Relaxed point defects in GaN (P63mc)

Each is one defect in a periodic cell, named by the atoms that it adds and removes. Nearby atoms may have rearranged, and its site needn't be the most stable one. Unless it was free, the lattice is the bulk crystal's, which may come from another functional.

Cu in place of one Ga atom (CuGa35N36, charge +1, atomic moments summing to 2.5 μB), loosely relaxed in r2SCAN:
72
Lattice="9.5494 0 0 4.7747 8.27 0 0 0 10.3669" pbc="T T T"
Ga 3.201 1.865 0.016
Ga 6.364 1.861 0.014
Ga 4.785 4.601 0.005
Ga 7.951 4.599 0.007
Ga 11.169 4.594 0.012
Ga 6.368 7.339 0.01
Ga 12.75 7.336 0.013
Ga 9.554 7.353 0.007
N 9.556 1.829 1.944
N 3.192 1.839 1.955
N 6.367 1.839 1.953
N 4.78 4.593 1.954
N 7.96 4.593 1.95
N 11.15 4.592 1.952
N 6.372 7.345 1.952
N 9.555 7.349 1.954
N 12.738 7.344 1.953
Ga 1.615 0.905 2.583
Ga 4.78 0.913 2.599
Ga 7.945 0.906 2.584
Ga 3.191 3.676 2.601
Ga 6.369 3.676 2.599
Ga 9.553 3.69 2.582
Ga 4.781 6.428 2.599
Ga 7.965 6.43 2.595
Ga 11.142 6.43 2.597
N 1.596 0.922 4.534
N 4.781 0.921 4.548
N 7.967 0.922 4.535
N 3.191 3.678 4.549
N 6.374 3.678 4.548
N 9.556 3.675 4.534
N 4.783 6.435 4.548
N 7.965 6.435 4.546
N 11.149 6.434 4.547
Ga 3.19 1.842 5.18
Ga 6.373 1.842 5.18
Ga 9.556 1.84 5.172
Ga 4.782 4.597 5.185
Ga 7.964 4.597 5.181
Ga 11.149 4.596 5.18
Ga 6.373 7.352 5.181
Ga 9.556 7.353 5.184
Ga 12.74 7.352 5.18
N 3.182 1.837 7.139
N 6.369 1.836 7.138
N 9.549 1.835 7.125
N 4.778 4.593 7.135
N 7.962 4.592 7.139
N 11.142 4.591 7.138
N 9.552 7.35 7.136
N 6.368 7.354 7.14
N 12.736 7.351 7.137
Ga 1.587 0.924 7.759
Ga 4.776 0.915 7.765
Ga 7.963 0.919 7.755
Ga 3.189 3.677 7.77
Ga 6.367 3.676 7.77
Ga 9.553 3.667 7.756
Ga 4.778 6.429 7.77
Ga 7.963 6.432 7.769
Ga 11.141 6.431 7.765
N 1.604 0.929 9.732
N 4.779 0.92 9.724
N 7.952 0.918 9.726
N 3.196 3.683 9.724
N 6.373 3.68 9.724
N 9.562 3.682 9.72
N 4.783 6.436 9.724
N 7.968 6.437 9.723
N 11.145 6.435 9.723
Cu 9.547 1.839 10.363

Ni in place of one Ga atom (Ga35N36Ni, charge -1, atomic moments summing to 1.9 μB), loosely relaxed in r2SCAN:
72
Lattice="9.5494 0 0 4.7747 8.27 0 0 0 10.3669" pbc="T T T"
Ga 7.967 4.598 -0.001
N 9.551 7.349 1.95
N 3.186 1.834 1.954
N 6.367 1.837 1.955
N 9.551 1.838 1.973
N 4.772 4.591 1.953
N 7.955 4.596 1.957
N 11.141 4.596 1.955
N 6.368 7.345 1.957
N 12.734 7.35 1.955
Ga 1.576 0.924 2.578
Ga 4.778 0.918 2.582
Ga 7.977 0.929 2.576
Ga 3.178 3.671 2.585
Ga 6.368 3.672 2.585
Ga 9.547 3.656 2.576
Ga 4.774 6.432 2.585
Ga 7.959 6.431 2.586
Ga 11.145 6.432 2.583
N 1.598 0.917 4.547
N 4.78 0.919 4.54
N 7.962 0.919 4.547
N 3.187 3.676 4.542
N 6.368 3.677 4.541
N 9.553 3.68 4.545
N 4.778 6.431 4.541
N 7.964 6.434 4.54
N 11.146 6.435 4.541
Ga 3.187 1.836 5.182
Ga 6.373 1.838 5.182
Ga 9.555 1.84 5.188
Ga 4.777 4.595 5.183
Ga 7.963 4.595 5.182
Ga 11.142 4.596 5.183
Ga 6.371 7.352 5.18
Ga 9.554 7.352 5.183
Ga 12.737 7.355 5.183
N 3.189 1.835 7.131
N 6.369 1.836 7.131
N 9.556 1.838 7.139
N 4.772 4.59 7.135
N 7.953 4.594 7.128
N 11.143 4.595 7.133
N 6.365 7.34 7.126
N 9.551 7.349 7.134
N 12.735 7.35 7.132
Ga 1.597 0.908 7.793
Ga 4.78 0.918 7.782
Ga 7.965 0.921 7.803
Ga 3.179 3.67 7.779
Ga 6.368 3.672 7.778
Ga 9.546 3.679 7.801
Ga 4.775 6.43 7.778
Ga 7.957 6.429 7.784
Ga 11.145 6.432 7.782
N 1.665 0.861 9.712
N 4.797 0.926 9.729
N 7.959 0.92 9.73
N 3.185 3.675 9.729
N 6.367 3.682 9.728
N 9.537 3.75 9.723
N 4.782 6.429 9.728
N 7.968 6.434 9.728
N 11.157 6.443 9.729
Ni 9.618 1.863 10.337
Ga 3.188 1.827 10.363
Ga 6.404 1.839 10.363
Ga 4.776 4.595 10.364
Ga 11.133 4.599 10.364
Ga 6.377 7.353 10.366
Ga 9.557 7.355 10.358
Ga 12.751 7.382 10.363

Ni in place of one Ga atom (Ga35N36Ni, charge +1, atomic moments summing to 1.8 μB), loosely relaxed in r2SCAN:
72
Lattice="9.5494 0 0 4.7747 8.27 0 0 0 10.3669" pbc="T T T"
Ga 3.191 1.856 0.014
Ga 6.379 1.869 0.012
Ga 4.78 4.596 0.007
Ga 7.955 4.602 0.009
Ga 11.16 4.59 0.014
Ga 6.373 7.34 0.01
Ga 12.764 7.343 0.013
Ga 9.558 7.354 0.009
N 9.569 1.845 1.905
N 3.193 1.837 1.952
N 6.375 1.841 1.951
N 4.776 4.591 1.955
N 7.959 4.598 1.951
N 11.149 4.598 1.952
N 6.373 7.344 1.952
N 9.556 7.351 1.954
N 12.743 7.352 1.952
Ga 1.603 0.909 2.58
Ga 4.782 0.915 2.597
Ga 7.959 0.916 2.584
Ga 3.186 3.674 2.603
Ga 6.37 3.68 2.6
Ga 9.55 3.685 2.579
Ga 4.782 6.428 2.6
Ga 7.964 6.432 2.6
Ga 11.144 6.435 2.597
N 1.597 0.919 4.531
N 4.782 0.922 4.547
N 7.968 0.923 4.534
N 6.372 3.679 4.548
N 9.555 3.679 4.531
N 4.782 6.433 4.548
N 7.966 6.435 4.549
N 11.15 6.436 4.547
N 3.188 3.677 4.551
Ga 3.187 1.838 5.181
Ga 6.373 1.843 5.18
Ga 9.561 1.843 5.166
Ga 4.779 4.596 5.186
Ga 7.964 4.597 5.181
Ga 11.144 4.596 5.182
Ga 6.373 7.353 5.181
Ga 9.556 7.354 5.184
Ga 12.742 7.352 5.181
N 3.178 1.831 7.142
N 6.369 1.835 7.139
N 9.55 1.835 7.117
N 4.772 4.589 7.138
N 7.959 4.591 7.138
N 11.136 4.59 7.143
N 6.366 7.349 7.138
N 9.551 7.349 7.137
N 12.734 7.35 7.139
Ga 1.58 0.915 7.764
Ga 4.775 0.914 7.766
Ga 7.966 0.921 7.751
Ga 3.181 3.671 7.77
Ga 6.365 3.676 7.769
Ga 9.543 3.662 7.765
Ga 4.777 6.426 7.769
Ga 7.961 6.431 7.768
Ga 11.139 6.431 7.767
N 1.562 0.925 9.739
N 4.788 0.922 9.727
N 8.005 0.944 9.724
N 9.543 3.645 9.736
N 3.187 3.676 9.724
N 6.371 3.685 9.724
N 4.786 6.43 9.725
N 7.971 6.438 9.724
N 11.152 6.439 9.726
Ni 9.557 1.84 10.357

Ni in place of one Ga atom (Ga35N36Ni, charge +3), relaxed in r2SCAN:
72
Lattice="9.5494 0 0 4.7747 8.27 0 0 0 10.3669" pbc="T T T"
Ga 3.212 1.885 0.02
Ga 6.34 1.881 0.015
Ga 4.783 4.605 0.003
Ga 7.926 4.602 0.004
Ga 11.188 4.595 0.008
Ga 6.356 7.321 0.016
Ga 12.75 7.317 0.016
Ga 9.549 7.352 0.007
N 9.558 1.81 1.819
N 3.189 1.839 1.946
N 6.361 1.839 1.942
N 4.776 4.593 1.946
N 7.955 4.587 1.934
N 11.148 4.587 1.936
N 6.367 7.339 1.944
N 9.55 7.346 1.949
N 12.733 7.337 1.944
Ga 1.634 0.887 2.576
Ga 4.776 0.904 2.6
Ga 7.917 0.887 2.574
Ga 3.191 3.675 2.602
Ga 6.361 3.675 2.598
Ga 9.549 3.706 2.566
Ga 4.776 6.422 2.602
Ga 7.966 6.426 2.594
Ga 11.13 6.427 2.596
N 1.589 0.922 4.513
N 4.776 0.92 4.544
N 7.965 0.922 4.51
N 3.187 3.677 4.545
N 6.37 3.677 4.543
N 9.552 3.668 4.507
N 4.779 6.437 4.547
N 7.959 6.433 4.542
N 11.144 6.433 4.542
Ga 9.552 1.836 5.145
Ga 3.187 1.842 5.17
Ga 6.368 1.842 5.168
Ga 4.778 4.597 5.175
Ga 7.958 4.595 5.166
Ga 11.147 4.593 5.165
Ga 12.736 7.348 5.17
Ga 6.368 7.35 5.172
Ga 9.551 7.352 5.178
N 3.171 1.836 7.139
N 6.366 1.836 7.137
N 9.542 1.836 7.099
N 4.773 4.595 7.126
N 7.959 4.591 7.136
N 11.134 4.59 7.134
N 9.546 7.35 7.129
N 6.362 7.362 7.145
N 12.73 7.357 7.138
Ga 1.573 0.933 7.729
Ga 4.771 0.911 7.75
Ga 7.962 0.925 7.723
Ga 9.547 3.661 7.716
Ga 11.131 6.434 7.75
Ga 3.187 3.679 7.754
Ga 6.358 3.678 7.755
Ga 4.772 6.427 7.757
Ga 7.962 6.436 7.754
N 4.772 0.918 9.714
N 9.563 3.581 9.727
N 3.195 3.684 9.71
N 6.367 3.681 9.709
N 4.777 6.442 9.713
N 7.962 6.439 9.713
N 11.138 6.435 9.713
N 1.514 0.995 9.769
N 8.019 0.968 9.752
Ni 9.534 1.84 10.348

Ni in place of one Ga atom (Ga35N36Ni, charge -3), loosely relaxed in r2SCAN:
72
Lattice="9.5494 0 0 4.7747 8.27 0 0 0 10.3669" pbc="T T T"
Ga 3.088 1.841 0.007
Ga 6.308 7.42 0.008
Ni 9.97 1.596 0.324
N 3.217 1.836 1.981
N 6.343 1.831 1.956
N 4.766 4.589 1.952
N 7.943 4.599 1.956
N 11.138 4.596 1.969
N 6.373 7.304 1.983
N 9.548 7.34 1.957
N 12.72 7.337 1.966
N 9.446 1.884 2.171
Ga 1.524 0.946 2.443
Ga 4.773 0.91 2.59
Ga 7.93 0.916 2.591
Ga 3.173 3.664 2.582
Ga 6.365 3.664 2.578
Ga 9.53 3.682 2.591
Ga 4.767 6.43 2.58
Ga 7.955 6.419 2.588
Ga 11.139 6.421 2.587
N 1.601 0.91 4.504
N 4.782 0.902 4.55
N 3.181 3.681 4.54
N 6.365 3.67 4.543
N 4.764 6.422 4.538
N 7.969 6.423 4.547
N 7.923 0.898 4.567
N 9.547 3.706 4.566
N 11.135 6.429 4.552
Ga 3.178 1.828 5.147
Ga 9.545 1.834 5.123
Ga 6.367 7.353 5.144
Ga 6.36 1.831 5.207
Ga 4.775 4.589 5.188
Ga 7.957 4.593 5.207
Ga 11.137 4.594 5.202
Ga 9.549 7.344 5.208
Ga 12.725 7.346 5.2
N 3.198 1.841 7.086
N 6.354 1.831 7.145
N 9.534 1.832 7.071
N 4.773 4.582 7.134
N 7.947 4.587 7.147
N 11.141 4.59 7.141
N 6.359 7.313 7.082
N 12.725 7.333 7.138
N 9.543 7.343 7.16
Ga 1.578 0.909 7.701
Ga 4.76 0.921 7.819
Ga 7.976 0.92 7.83
Ga 9.545 3.636 7.834
Ga 3.174 3.66 7.777
Ga 6.366 3.663 7.797
Ga 4.771 6.426 7.776
Ga 7.939 6.425 7.818
Ga 11.141 6.42 7.827
N 1.745 0.819 9.535
N 7.933 0.9 9.711
N 3.194 3.684 9.72
N 6.366 3.668 9.74
N 9.55 3.694 9.715
N 4.764 6.409 9.717
N 4.764 0.937 9.761
N 7.931 6.426 9.756
N 11.152 6.419 9.766
Ga 6.417 1.809 10.356
Ga 11.098 4.534 10.364
Ga 4.778 4.588 10.36
Ga 8.003 4.556 10.355
Ga 9.539 7.35 10.354
Ga 12.759 7.411 10.363

Ni in place of one Ga atom (Ga35N36Ni, charge -2, atomic moments summing to 1 μB), loosely relaxed in r2SCAN:
72
Lattice="9.5494 0 0 4.7747 8.27 0 0 0 10.3669" pbc="T T T"
Ni 9.532 1.825 0.127
N 3.186 1.833 1.948
N 6.37 1.834 1.948
N 11.141 4.593 1.946
N 9.553 7.35 1.948
N 12.735 7.35 1.949
N 4.778 4.592 1.952
N 7.962 4.594 1.95
N 6.371 7.347 1.953
N 9.557 1.827 2.102
Ga 1.587 0.917 2.592
Ga 4.778 0.92 2.574
Ga 7.972 0.922 2.589
Ga 3.179 3.67 2.577
Ga 6.376 3.671 2.579
Ga 9.551 3.658 2.587
Ga 4.778 6.437 2.579
Ga 7.959 6.428 2.575
Ga 11.146 6.428 2.573
N 4.782 0.92 4.534
N 3.19 3.678 4.536
N 6.372 3.678 4.537
N 4.781 6.433 4.537
N 7.965 6.434 4.533
N 11.147 6.434 4.532
N 1.617 0.911 4.56
N 7.952 0.913 4.557
N 9.557 3.694 4.556
Ga 3.192 1.839 5.187
Ga 6.372 1.838 5.185
Ga 9.56 1.84 5.159
Ga 4.78 4.597 5.181
Ga 7.966 4.598 5.185
Ga 11.146 4.599 5.186
Ga 6.375 7.352 5.187
Ga 9.556 7.352 5.179
Ga 12.736 7.352 5.185
N 3.194 1.843 7.129
N 6.364 1.842 7.126
N 9.555 1.839 7.105
N 4.779 4.595 7.132
N 7.953 4.598 7.126
N 11.154 4.598 7.128
N 6.367 7.344 7.127
N 12.737 7.345 7.128
N 9.553 7.351 7.131
Ga 1.585 0.925 7.8
Ga 4.778 0.921 7.786
Ga 7.974 0.928 7.788
Ga 3.185 3.674 7.78
Ga 6.372 3.674 7.779
Ga 9.553 3.667 7.795
Ga 4.779 6.435 7.78
Ga 7.957 6.431 7.792
Ga 11.148 6.431 7.787
N 1.631 0.903 9.7
N 4.787 0.926 9.731
N 7.937 0.909 9.692
N 3.194 3.681 9.728
N 6.369 3.682 9.727
N 9.555 3.715 9.693
N 4.783 6.431 9.727
N 7.962 6.435 9.732
N 11.155 6.438 9.731
Ga 3.162 1.825 10.347
Ga 7.996 4.575 10.349
Ga 11.119 4.58 10.345
Ga 6.408 1.832 10.35
Ga 4.782 4.599 10.363
Ga 6.366 7.394 10.354
Ga 9.555 7.352 10.353
Ga 12.752 7.394 10.351

Ni in place of one Ga atom (Ga35N36Ni, atomic moments summing to 2.7 μB), relaxed in r2SCAN:
72
Lattice="9.5494 0 0 4.7747 8.27 0 0 0 10.3669" pbc="T T T"
Ga 3.187 1.848 0.004
Ga 6.374 1.849 0.005
Ga 4.782 4.598 0.002
Ga 7.964 4.593 0.002
Ga 11.152 4.59 0.004
Ga 6.37 7.354 0.003
Ga 9.556 7.353 0.002
Ga 12.746 7.351 0.005
N 9.552 1.836 1.935
N 3.189 1.838 1.953
N 6.367 1.838 1.954
N 4.779 4.593 1.954
N 7.96 4.595 1.952
N 11.147 4.594 1.953
N 6.371 7.347 1.953
N 9.554 7.35 1.954
N 12.737 7.347 1.954
Ga 1.594 0.919 2.578
Ga 4.778 0.917 2.591
Ga 7.962 0.918 2.58
Ga 3.187 3.675 2.593
Ga 6.371 3.676 2.593
Ga 9.553 3.673 2.578
Ga 4.78 6.431 2.593
Ga 7.962 6.431 2.591
Ga 11.144 6.431 2.591
N 1.598 0.922 4.536
N 4.782 0.921 4.544
N 7.966 0.922 4.538
N 3.191 3.678 4.545
N 6.374 3.678 4.546
N 9.557 3.678 4.536
N 4.782 6.435 4.546
N 7.965 6.435 4.545
N 11.149 6.434 4.545
Ga 3.188 1.84 5.181
Ga 6.374 1.84 5.182
Ga 9.557 1.841 5.176
Ga 4.782 4.597 5.185
Ga 7.967 4.596 5.182
Ga 11.147 4.596 5.181
Ga 6.374 7.355 5.182
Ga 9.557 7.354 5.183
Ga 12.739 7.355 5.182
N 3.185 1.836 7.135
N 6.37 1.836 7.136
N 9.552 1.835 7.127
N 4.779 4.593 7.136
N 7.963 4.592 7.137
N 11.144 4.591 7.136
N 9.553 7.349 7.136
N 6.37 7.352 7.137
N 12.737 7.35 7.136
Ga 1.59 0.922 7.777
Ga 4.778 0.917 7.772
Ga 7.966 0.92 7.774
Ga 3.187 3.674 7.774
Ga 6.37 3.675 7.774
Ga 9.554 3.667 7.776
Ga 4.779 6.431 7.775
Ga 7.962 6.431 7.775
Ga 11.144 6.43 7.773
N 1.595 0.927 9.731
N 4.781 0.922 9.726
N 7.963 0.921 9.73
N 3.194 3.68 9.726
N 6.372 3.68 9.727
N 9.559 3.673 9.729
N 4.783 6.434 9.727
N 7.966 6.435 9.727
N 11.148 6.434 9.727
Ni 9.55 1.837 10.357

Ni in place of one Ga atom (Ga35N36Ni, charge +2, atomic moments summing to 0.9 μB), loosely relaxed in r2SCAN:
72
Lattice="9.5494 0 0 4.7747 8.27 0 0 0 10.3669" pbc="T T T"
Ga 3.197 1.862 0.015
Ga 6.373 1.87 0.016
Ga 4.785 4.593 0.008
Ga 7.944 4.605 0.016
Ga 11.177 4.596 0.021
Ga 6.368 7.33 0.009
Ga 12.763 7.327 0.016
Ga 9.557 7.353 0.011
N 9.55 1.865 1.867
N 6.368 7.35 1.949
N 3.188 1.842 1.951
N 6.365 1.845 1.951
N 4.776 4.594 1.955
N 7.952 4.605 1.952
N 11.151 4.602 1.954
N 9.554 7.352 1.956
N 12.74 7.352 1.952
Ga 1.612 0.908 2.571
Ga 4.779 0.914 2.601
Ga 7.938 0.911 2.578
Ga 3.187 3.678 2.607
Ga 6.367 3.681 2.605
Ga 9.547 3.709 2.58
Ga 4.779 6.428 2.602
Ga 7.963 6.438 2.602
Ga 11.141 6.438 2.604
N 1.59 0.924 4.52
N 4.781 0.923 4.549
N 7.97 0.925 4.524
N 9.554 3.677 4.527
N 4.782 6.434 4.548
N 7.964 6.436 4.55
N 3.188 3.678 4.554
N 6.373 3.679 4.553
N 11.149 6.436 4.552
Ga 3.189 1.841 5.177
Ga 6.374 1.843 5.179
Ga 9.557 1.844 5.163
Ga 4.781 4.596 5.186
Ga 7.964 4.597 5.181
Ga 11.146 4.595 5.181
Ga 6.371 7.351 5.177
Ga 9.555 7.355 5.187
Ga 12.742 7.351 5.177
N 3.18 1.83 7.142
N 6.376 1.831 7.145
N 9.554 1.831 7.116
N 4.776 4.588 7.136
N 7.967 4.586 7.147
N 11.136 4.586 7.148
N 6.368 7.348 7.137
N 9.553 7.348 7.138
N 12.737 7.349 7.14
Ga 7.974 0.915 7.745
Ga 1.587 0.912 7.751
Ga 4.779 0.91 7.763
Ga 3.187 3.672 7.768
Ga 6.367 3.674 7.768
Ga 9.551 3.653 7.76
Ga 4.779 6.422 7.767
Ga 7.966 6.43 7.766
Ga 11.139 6.431 7.764
N 1.543 0.938 9.742
N 4.786 0.92 9.725
N 8.025 0.946 9.746
N 3.19 3.675 9.723
N 6.375 3.681 9.722
N 4.786 6.427 9.723
N 7.971 6.437 9.723
N 11.15 6.437 9.725
N 9.551 3.62 9.768
Ni 9.556 1.839 10.359
